Relaxed crystal structures

BaCa2Sb2 (I4/mmm), relaxed in r2SCAN+rVV10:
{"group": "I4/mmm", "cell": {"a": 4.969, "c": 14.842}, "sites": [["Ba", "2a", 0, 0, 0], ["Ca", "4d", 0, 0.5, 0.25], ["Sb", "4e", 0, 0, 0.3754]]}

NaBa2Sb (Fm-3m), relaxed in r2SCAN+rVV10:
{"group": "Fm-3m", "cell": {"a": 8.492}, "sites": [["Ba", "8c", 0.25, 0.25, 0.25], ["Na", "4b", 0.5, 0.5, 0.5], ["Sb", "4a", 0, 0, 0]]}
